Relaxed structures: Ge0.9375Sn0.0625/Si0.4375Ge0.5625 on Si0.4375Ge0.5625(001)

Each layer is strained to the substrate's lattice, and an alloy is one quasirandom cell.

Bulk Ge0.9375Sn0.0625, strained in its (001) plane (30 Ge and 2 Sn atoms), relaxed in r2SCAN+rVV10:
32
Lattice="7.856 0 0 0 7.856 0 0 0 11.6487" pbc="T T T"
Ge 0.002 0 0.725
Ge 0.02 3.929 0.745
Ge 3.928 0.085 0.812
Ge 3.915 3.85 0.832
Ge 1.947 0.016 2.21
Ge 5.911 0.015 2.208
Ge 1.947 3.914 2.208
Ge 5.913 3.915 2.207
Ge 1.947 1.981 3.64
Ge 1.962 5.876 3.619
Ge 5.893 5.892 3.641
Ge 5.909 1.966 3.66
Ge 0.014 1.981 5.073
Ge 3.913 1.981 5.071
Ge 0.014 5.871 5.074
Ge 3.912 5.873 5.072
Ge 0.078 0.013 6.448
Ge 3.843 0 6.469
Ge 7.855 3.908 6.536
Ge 3.928 3.926 6.554
Ge 1.945 0.021 7.971
Sn 5.902 0.016 7.988
Ge 1.949 3.911 7.985
Ge 5.906 3.902 7.995
Ge 1.884 5.897 9.374
Ge 1.963 1.965 9.465
Ge 5.984 5.8 9.464
Ge 5.886 2.044 9.554
Ge 0.016 1.98 10.944
Ge 0.026 5.877 10.933
Sn 3.912 5.882 10.941
Ge 3.907 1.983 10.959

A superlattice of the two layers (73 Ge, 21 Si and 2 Sn atoms), relaxed in r2SCAN:
96
Lattice="7.856 0 0 0 7.856 0 0 0 34.0942" pbc="T T T"
Ge 3.946 3.918 0.717
Ge 7.837 3.938 0.719
Ge 7.855 7.846 0.748
Ge 3.928 0.011 0.761
Ge 1.967 3.935 2.125
Ge 5.888 3.936 2.187
Ge 1.963 7.847 2.195
Ge 5.892 7.847 2.198
Ge 1.971 1.995 3.577
Ge 5.884 1.967 3.619
Ge 1.964 5.858 3.603
Ge 5.888 5.888 3.645
Ge 0.019 1.987 5.011
Ge 3.908 1.985 5.053
Ge 0.017 5.867 5.063
Ge 3.906 5.867 5.067
Ge 0.079 0.027 6.417
Ge 3.839 0.002 6.454
Ge 0 3.897 6.511
Ge 3.927 3.922 6.548
Ge 1.941 0.026 7.955
Sn 5.904 0.019 7.977
Ge 1.945 3.907 7.971
Ge 5.91 3.896 7.982
Ge 1.883 5.897 9.358
Ge 1.962 1.967 9.455
Ge 5.986 5.794 9.458
Ge 5.885 2.048 9.553
Ge 0.02 1.984 10.937
Ge 0.033 5.872 10.928
Sn 3.907 5.873 10.939
Ge 3.901 1.993 10.958
Ge 0.003 0.002 12.358
Ge 3.928 0.089 12.447
Ge 0.035 3.926 12.402
Ge 3.896 3.848 12.508
Ge 1.946 0.021 13.843
Ge 5.914 0.022 13.838
Ge 5.921 3.909 13.85
Ge 1.935 3.907 13.919
Ge 1.934 1.94 15.338
Ge 5.924 1.961 15.308
Ge 1.957 5.916 15.291
Ge 5.9 5.898 15.26
Ge 3.938 1.957 16.725
Ge 3.938 5.9 16.703
Ge 7.847 5.931 16.731
Ge 7.847 1.927 16.787
Ge 3.93 3.938 18.147
Ge 7.855 3.942 18.146
Ge 3.96 7.847 18.163
Si 7.828 7.843 18.176
Ge 1.958 3.954 19.582
Ge 5.899 3.954 19.583
Ge 1.939 7.831 19.551
Si 5.918 7.831 19.55
Si 5.921 5.931 20.938
Ge 5.901 1.924 20.962
Ge 1.958 1.955 20.991
Si 1.938 5.902 20.964
Si 3.938 1.952 22.343
Ge 3.936 5.907 22.297
Si 7.85 5.927 22.307
Si 7.849 1.932 22.366
Ge 3.928 0.019 23.745
Ge 3.96 3.911 23.716
Ge 7.826 3.944 23.68
Si 0 7.842 23.709
Ge 1.95 3.949 25.111
Si 5.907 3.949 25.108
Si 1.929 7.835 25.083
Si 5.927 7.834 25.082
Si 5.903 5.9 26.432
Ge 1.923 1.923 26.494
Ge 5.933 1.955 26.462
Si 1.953 5.93 26.46
Ge 3.935 5.91 27.81
Ge 7.848 5.926 27.843
Ge 3.937 1.95 27.873
Si 7.846 1.93 27.902
Ge 0 3.912 29.241
Si 7.825 0.012 29.267
Ge 3.927 3.948 29.259
Ge 3.96 7.838 29.299
Ge 1.955 3.952 30.688
Ge 5.9 3.952 30.684
Ge 1.926 7.832 30.663
Si 5.929 7.833 30.666
Si 5.932 5.926 32.045
Ge 5.898 1.929 32.073
Ge 1.959 1.957 32.101
Si 1.927 5.9 32.072
Ge 3.937 5.91 33.395
Si 7.849 5.9 33.425
Si 3.937 1.948 33.457
Si 7.847 1.956 33.469
